Relaxed structures: I41md NbAs(103) on P63/mmc Ru(0001)

2 cells of NbAs(103) on 9 of Ru(0001), with [010] along [5-4-10]; the film is strained by +4.4% and +0.7% in the plane and −1.6% along its normal. The learned potential PET-MAD placed the film on the substrate, for up to three pairs of terminations. DFT then relaxed up to 6 Å on each side of the interface, with the rest of the substrate held and the rest of the film rigid, and the same atoms of each slab alone.

The interface (20 As, 20 Nb and 54 Ru atoms), relaxed in r2SCAN+rVV10:
94
Lattice="-1.3496 7.0126 0 -8.0975 0 0 0 0 38.4" pbc="T T F"
Ru -8.097 1.557 7.558
Ru -5.398 1.557 7.558
Ru -2.698 1.557 7.558
Ru -6.747 3.895 7.558
Ru -4.048 3.895 7.558
Ru -1.349 3.895 7.558
Ru -8.097 6.232 7.558
Ru -5.398 6.232 7.558
Ru -2.698 6.232 7.558
Ru -6.748 0.779 9.611
Ru -4.049 0.779 9.611
Ru -1.349 0.779 9.611
Ru -8.097 3.117 9.611
Ru -5.398 3.117 9.611
Ru -2.699 3.117 9.611
Ru -6.748 5.455 9.611
Ru -4.049 5.455 9.611
Ru -1.349 5.455 9.611
Ru -8.098 1.557 11.762
Ru -5.399 1.557 11.762
Ru -2.7 1.557 11.762
Ru -6.749 3.895 11.762
Ru -4.049 3.895 11.762
Ru -1.35 3.895 11.762
Ru -8.098 6.232 11.762
Ru -5.399 6.232 11.762
Ru -2.7 6.232 11.762
Ru -6.766 0.76 13.898
Ru -4.049 0.758 13.907
Ru -1.353 0.768 13.899
Ru -8.104 3.11 13.904
Ru -5.403 3.111 13.904
Ru -2.699 3.102 13.906
Ru -6.756 5.445 13.909
Ru -1.358 5.438 13.911
Ru -4.048 5.451 13.903
Ru -5.403 1.524 15.982
Ru -2.706 1.539 16.024
Ru -8.128 1.584 16.013
Ru -6.779 3.897 16.023
Ru -4.032 3.904 15.994
Ru -1.349 3.896 16.033
Ru -8.11 6.204 16.035
Ru -5.389 6.206 16.036
Ru -2.701 6.246 16.029
Ru -6.774 0.783 18.007
Ru -5.32 3.078 17.988
Ru -4.057 0.796 18.098
Ru -1.338 0.783 18.13
Ru -2.756 3.069 18.088
Ru -4.008 5.423 18.127
Ru -1.343 5.432 18.137
Ru -8.104 3.08 18.175
Ru -6.775 5.448 18.161
As -5.648 0.281 20.064
As -6.365 3.745 20.051
As -2.376 6.459 20.222
As -1.637 3.063 20.267
Nb -4.239 2.397 20.481
Nb -4.968 5.886 20.513
Nb -7.639 1.629 20.965
Nb -8.265 5.189 21.003
As -3.438 0.745 22.374
As -4.123 4.245 22.373
As -6.829 0.016 22.92
Nb -1.967 2.882 22.9
As -7.506 3.509 22.909
Nb -2.636 6.385 22.903
Nb -5.308 2.167 23.552
Nb -5.989 5.669 23.558
As -1.2 1.223 24.849
As -1.875 4.729 24.849
As -4.546 0.503 25.445
As -5.221 4.009 25.445
Nb -7.803 3.387 25.493
Nb -8.478 6.893 25.493
Nb -3.031 2.662 26.084
Nb -3.706 6.168 26.084
As -7.077 1.713 27.401
As -7.751 5.22 27.401
As -2.264 1.01 27.939
As -2.939 4.516 27.939
Nb -4.905 0.355 28.083
Nb -5.58 3.861 28.083
Nb -0.751 3.172 28.747
Nb -1.426 6.678 28.747
As -4.656 2.227 30.07
As -5.331 5.734 30.07
Nb -2.572 0.832 30.377
Nb -3.246 4.338 30.377
Nb -6.073 0.115 30.6
Nb -6.747 3.621 30.6
As -8.286 1.492 30.87
As -8.961 4.999 30.87

The strained slab of I41md NbAs(103) alone (20 As and 20 Nb atoms), relaxed in r2SCAN+rVV10:
40
Lattice="-1.3496 7.0126 0 -8.0975 0 0 0 0 25.6" pbc="T T F"
As -5.642 0.277 7.258
As -6.316 3.783 7.258
As -1.727 3.032 7.781
As -2.402 6.538 7.781
Nb -4.313 2.376 8.041
Nb -4.988 5.883 8.041
Nb -7.612 1.677 8.42
Nb -8.287 5.184 8.42
As -3.456 0.741 9.848
As -4.13 4.247 9.848
As -6.821 0.023 10.342
As -7.496 3.529 10.342
Nb -1.961 2.889 10.402
Nb -2.635 6.395 10.402
Nb -5.31 2.175 11.004
Nb -5.985 5.681 11.004
As -1.199 1.23 12.309
As -1.874 4.736 12.309
As -4.545 0.509 12.906
As -5.22 4.016 12.906
Nb -7.802 3.394 12.954
Nb -8.477 6.9 12.954
Nb -3.03 2.668 13.545
Nb -3.705 6.175 13.545
As -7.076 1.72 14.862
As -7.75 5.226 14.862
As -2.264 1.016 15.4
As -2.938 4.523 15.4
Nb -4.904 0.362 15.544
Nb -5.579 3.868 15.544
Nb -0.75 3.178 16.207
Nb -1.425 6.685 16.207
As -4.655 2.234 17.53
As -5.33 5.74 17.53
Nb -2.571 0.838 17.838
Nb -3.246 4.344 17.838
Nb -6.072 0.122 18.061
Nb -6.746 3.628 18.061
As -8.286 1.499 18.331
As -8.96 5.005 18.331
